Relaxed crystal structures

InHfSbS5 (P3m1), relaxed in r2SCAN+rVV10:
{"group": "P3m1", "cell": {"a": 3.798, "c": 15.599}, "sites": [["In", "1a", 0, 0, 0], ["Hf", "1b", "1/3", "2/3", 0.3598], ["Sb", "1c", "2/3", "1/3", 0.734], ["S", "1a", 0, 0, 0.2718], ["S", "1a", 0, 0, 0.8471], ["S", "1b", "1/3", "2/3", 0.075], ["S", "1b", "1/3", "2/3", 0.6391], ["S", "1c", "2/3", "1/3", 0.446]]}

InHfSbS5 (Pnma), relaxed in r2SCAN+rVV10:
{"group": "Pnma", "cell": {"a": 11.018, "b": 3.688, "c": 19.297}, "sites": [["Hf", "4c", 0.1225, 0.25, 0.0445], ["In", "4c", 0.3661, 0.75, 0.1313], ["Sb", "4c", 0.6097, 0.25, 0.2262], ["S", "4c", 0.1121, 0.75, 0.9547], ["S", "4c", 0.1207, 0.75, 0.1376], ["S", "4c", 0.3524, 0.25, 0.0407], ["S", "4c", 0.3848, 0.25, 0.2294], ["S", "4c", 0.6158, 0.75, 0.137]]}

InHfSbS5 (P21/m), relaxed in r2SCAN+rVV10:
{"group": "P2_1/m", "cell": {"a": 7.774, "b": 3.732, "c": 14.612, "beta": 103.34}, "sites": [["Hf", "2e", 0.95, 0.25, 0.0978], ["In", "2e", 0.8008, 0.75, 0.2713], ["Sb", "2e", 0.7533, 0.25, 0.4996], ["S", "2e", 0.8026, 0.75, -0.0134], ["S", "2e", 0.0911, 0.75, 0.2098], ["S", "2e", 0.6643, 0.25, 0.165], ["S", "2e", -0.0333, 0.25, 0.3975], ["S", "2e", 0.5837, 0.75, 0.395]]}

InHfSbS5 (C2/m), relaxed in r2SCAN+rVV10:
{"group": "C2/m", "cell": {"a": 14.031, "b": 3.739, "c": 15.012, "beta": 106.69}, "sites": [["Hf", "4i", 0.227, 0, 0.096], ["In", "4i", 0.6496, 0, 0.264], ["Sb", "4i", 0.1099, 0, 0.4743], ["S", "4i", 0.6398, 0, 0.9851], ["S", "4i", 0.8091, 0, 0.2087], ["S", "4i", 0.071, 0, 0.1576], ["S", "4i", 0.2418, 0, 0.3968], ["S", "4i", 0.5195, 0, 0.3668]]}

InHfSbS5 (P21/m), relaxed in r2SCAN+rVV10:
{"group": "P2_1/m", "cell": {"a": 9.211, "b": 3.729, "c": 43.903, "beta": 90.12}, "sites": [["Hf", "2e", 0.1292, 0.25, 0.0233], ["Hf", "2e", 0.3885, 0.75, 0.0694], ["Hf", "2e", 0.6487, 0.25, 0.1155], ["Hf", "2e", 0.9001, 0.75, 0.1646], ["In", "2e", 0.1628, 0.25, 0.2057], ["In", "2e", 0.6512, 0.75, 0.3297], ["In", "2e", 0.3509, 0.25, 0.3601], ["In", "2e", 0.1522, 0.75, 0.5137], ["Sb", "2e", 0.457, 0.75, 0.2481], ["Sb", "2e", 0.9831, 0.25, 0.3006], ["Sb", "2e", 0.0253, 0.75, 0.393], ["Sb", "2e", 0.4748, 0.25, 0.547], ["S", "2e", 0.1444, 0.75, 0.9834], ["S", "2e", 0.1145, 0.75, 0.0631], ["S", "2e", 0.403, 0.25, 0.0295], ["S", "2e", 0.3741, 0.25, 0.109], ["S", "2e", 0.6634, 0.75, 0.0758], ["S", "2e", 0.6277, 0.75, 0.1551], ["S", "2e", 0.9188, 0.25, 0.1246], ["S", "2e", 0.8808, 0.25, 0.2049], ["S", "2e", 0.1763, 0.75, 0.1668], ["S", "2e", 0.1893, 0.75, 0.2504], ["S", "2e", 0.4614, 0.25, 0.2098], ["S", "2e", 0.4835, 0.25, 0.3089], ["S", "2e", 0.5106, 0.75, 0.3809], ["S", "2e", 0.8379, 0.25, 0.3492], ["S", "2e", 0.1564, 0.75, 0.3427], ["S", "2e", 0.8186, 0.75, 0.2805], ["S", "2e", 0.1935, 0.25, 0.4106], ["S", "2e", -0.0054, 0.25, 0.5359], ["S", "2e", 0.3436, 0.25, 0.4963], ["S", "2e", 0.3075, 0.75, 0.5645]]}

InHfSbS5 (Cm), relaxed in r2SCAN+rVV10:
{"group": "Cm", "cell": {"a": 13.032, "b": 3.726, "c": 9.327, "beta": 120.23}, "sites": [["Hf", "2a", 0.5525, 0, 0.1988], ["In", "2a", 0.9622, 0, 0.8247], ["Sb", "2a", 0.1227, 0, 0.5814], ["S", "2a", 0.1474, 0, 0.121], ["S", "2a", 0.3662, 0, 0.9123], ["S", "2a", 0.9551, 0, 0.2859], ["S", "2a", 0.7248, 0, 0.4985], ["S", "2a", 0.5093, 0, 0.6764]]}

InHfSbS5 (Pnma), relaxed in r2SCAN+rVV10:
{"group": "Pnma", "cell": {"a": 10.932, "b": 3.768, "c": 18.462}, "sites": [["In", "4c", 0.1208, 0.25, 0.0355], ["Hf", "4c", 0.3791, 0.75, 0.1366], ["Sb", "4c", 0.6195, 0.25, 0.2344], ["S", "4c", 0.1129, 0.75, 0.9445], ["S", "4c", 0.1447, 0.75, 0.1507], ["S", "4c", 0.3635, 0.25, 0.048], ["S", "4c", 0.3902, 0.25, 0.2376], ["S", "4c", 0.61, 0.75, 0.1366]]}

InHfSbS5 (P21/m), relaxed in r2SCAN+rVV10:
{"group": "P2_1/m", "cell": {"a": 9.11, "b": 3.72, "c": 45.536, "beta": 90.41}, "sites": [["Hf", "2e", 0.1304, 0.25, 0.0226], ["Hf", "2e", 0.3921, 0.75, 0.0676], ["Hf", "2e", 0.6547, 0.25, 0.1125], ["Hf", "2e", 0.9098, 0.75, 0.1601], ["In", "2e", 0.1712, 0.25, 0.2008], ["In", "2e", 0.6407, 0.25, 0.3331], ["In", "2e", 0.3496, 0.75, 0.3644], ["In", "2e", 0.1517, 0.25, 0.5136], ["Sb", "2e", 0.4722, 0.75, 0.241], ["Sb", "2e", 0.9796, 0.75, 0.3066], ["Sb", "2e", 0.0188, 0.25, 0.3959], ["Sb", "2e", 0.4788, 0.75, 0.5455], ["S", "2e", 0.1462, 0.75, 0.9842], ["S", "2e", 0.115, 0.75, 0.0611], ["S", "2e", 0.4073, 0.25, 0.0291], ["S", "2e", 0.377, 0.25, 0.1058], ["S", "2e", 0.67, 0.75, 0.0742], ["S", "2e", 0.6333, 0.75, 0.1507], ["S", "2e", 0.928, 0.25, 0.1215], ["S", "2e", 0.8875, 0.25, 0.1989], ["S", "2e", 0.1884, 0.75, 0.1631], ["S", "2e", 0.2028, 0.75, 0.2433], ["S", "2e", 0.4794, 0.25, 0.2043], ["S", "2e", 0.4724, 0.75, 0.3143], ["S", "2e", 0.5113, 0.25, 0.3842], ["S", "2e", 0.8311, 0.75, 0.3524], ["S", "2e", 0.1505, 0.25, 0.3477], ["S", "2e", 0.8166, 0.25, 0.2857], ["S", "2e", 0.1891, 0.75, 0.4129], ["S", "2e", 0.9927, 0.75, 0.5348], ["S", "2e", 0.3443, 0.75, 0.4968], ["S", "2e", 0.3101, 0.25, 0.5625]]}

InHfSbS5 (Pnma), relaxed in r2SCAN+rVV10:
{"group": "Pnma", "cell": {"a": 8.937, "b": 3.682, "c": 23.796}, "sites": [["Hf", "4c", 0.1403, 0.25, 0.0399], ["In", "4c", 0.4056, 0.75, 0.1247], ["Sb", "4c", 0.6691, 0.25, 0.2233], ["S", "4c", 0.9484, 0.75, 0.0608], ["S", "4c", 0.3299, 0.75, 0.0206], ["S", "4c", 0.2125, 0.25, 0.1455], ["S", "4c", 0.6129, 0.25, 0.1217], ["S", "4c", 0.4884, 0.75, 0.2449]]}

InHfSbS5 (P21/m), relaxed in r2SCAN+rVV10:
{"group": "P2_1/m", "cell": {"a": 9.018, "b": 3.718, "c": 22.559, "beta": 90.67}, "sites": [["Hf", "2e", 0.1322, 0.25, 0.0458], ["Hf", "2e", 0.3901, 0.75, 0.1419], ["In", "2e", 0.658, 0.25, 0.2231], ["In", "2e", 0.1476, 0.75, 0.4661], ["Sb", "2e", 0.9551, 0.75, 0.3092], ["Sb", "2e", 0.4897, 0.25, 0.4106], ["S", "2e", 0.1488, 0.75, 0.9689], ["S", "2e", 0.1111, 0.75, 0.1232], ["S", "2e", 0.4087, 0.25, 0.0641], ["S", "2e", 0.3707, 0.25, 0.2204], ["S", "2e", 0.6727, 0.75, 0.1476], ["S", "2e", 0.6821, 0.75, 0.3108], ["S", "2e", 0.9623, 0.25, 0.2346], ["S", "2e", 0.9728, 0.25, 0.4297], ["S", "2e", 0.3399, 0.25, 0.5041], ["S", "2e", 0.3198, 0.75, 0.3711]]}

InHfSbS5 (Pnma), relaxed in r2SCAN+rVV10:
{"group": "Pnma", "cell": {"a": 11.187, "b": 3.763, "c": 16.925}, "sites": [["In", "4c", 0.1026, 0.25, 0.1832], ["Hf", "4c", 0.0291, 0.25, 0.5977], ["Sb", "4c", 0.1408, 0.25, 0.9314], ["S", "4c", 0.1073, 0.25, 0.4548], ["S", "4c", 0.3345, 0.25, 0.138], ["S", "4c", 0.3681, 0.25, 0.3308], ["S", "4c", 0.3898, 0.25, 0.783], ["S", "4c", 0.4172, 0.25, 0.5696]]}

InHfSbS5 (Pnma), relaxed in r2SCAN:
{"group": "Pnma", "cell": {"a": 11.295, "b": 3.774, "c": 17.035}, "sites": [["In", "4c", 0.1029, 0.25, 0.1834], ["Hf", "4c", 0.0299, 0.25, 0.5974], ["Sb", "4c", 0.139, 0.25, 0.9306], ["S", "4c", 0.1053, 0.25, 0.4545], ["S", "4c", 0.3345, 0.25, 0.1374], ["S", "4c", 0.369, 0.25, 0.3312], ["S", "4c", 0.3922, 0.25, 0.7827], ["S", "4c", 0.4179, 0.25, 0.5705]]}

InHfSbS5 (P21/m), relaxed in r2SCAN:
{"group": "P2_1/m", "cell": {"a": 9.396, "b": 3.736, "c": 45.058, "beta": 90.91}, "sites": [["Hf", "2e", 0.1267, 0.25, 0.0233], ["Hf", "2e", 0.3798, 0.75, 0.0698], ["Hf", "2e", 0.6328, 0.25, 0.1164], ["Hf", "2e", 0.8806, 0.75, 0.165], ["In", "2e", 0.1401, 0.25, 0.2058], ["In", "2e", 0.6365, 0.75, 0.3314], ["In", "2e", 0.344, 0.25, 0.3607], ["In", "2e", 0.1496, 0.75, 0.5135], ["Sb", "2e", 0.4284, 0.75, 0.2485], ["Sb", "2e", 0.961, 0.25, 0.3026], ["Sb", "2e", 0.0254, 0.75, 0.3925], ["Sb", "2e", 0.4707, 0.25, 0.5455], ["S", "2e", 0.1418, 0.75, 0.9845], ["S", "2e", 0.1113, 0.75, 0.062], ["S", "2e", 0.3952, 0.25, 0.031], ["S", "2e", 0.3639, 0.25, 0.1084], ["S", "2e", 0.6489, 0.75, 0.0778], ["S", "2e", 0.6129, 0.75, 0.1551], ["S", "2e", 0.898, 0.25, 0.1262], ["S", "2e", 0.8637, 0.25, 0.2043], ["S", "2e", 0.1527, 0.75, 0.1681], ["S", "2e", 0.1671, 0.75, 0.2496], ["S", "2e", 0.4369, 0.25, 0.2113], ["S", "2e", 0.4731, 0.25, 0.311], ["S", "2e", 0.5012, 0.75, 0.3813], ["S", "2e", 0.8254, 0.25, 0.3498], ["S", "2e", 0.1488, 0.75, 0.3439], ["S", "2e", 0.8004, 0.75, 0.2829], ["S", "2e", 0.1889, 0.25, 0.4102], ["S", "2e", 0.9968, 0.25, 0.5351], ["S", "2e", 0.3401, 0.25, 0.4966], ["S", "2e", 0.3102, 0.75, 0.5631]]}
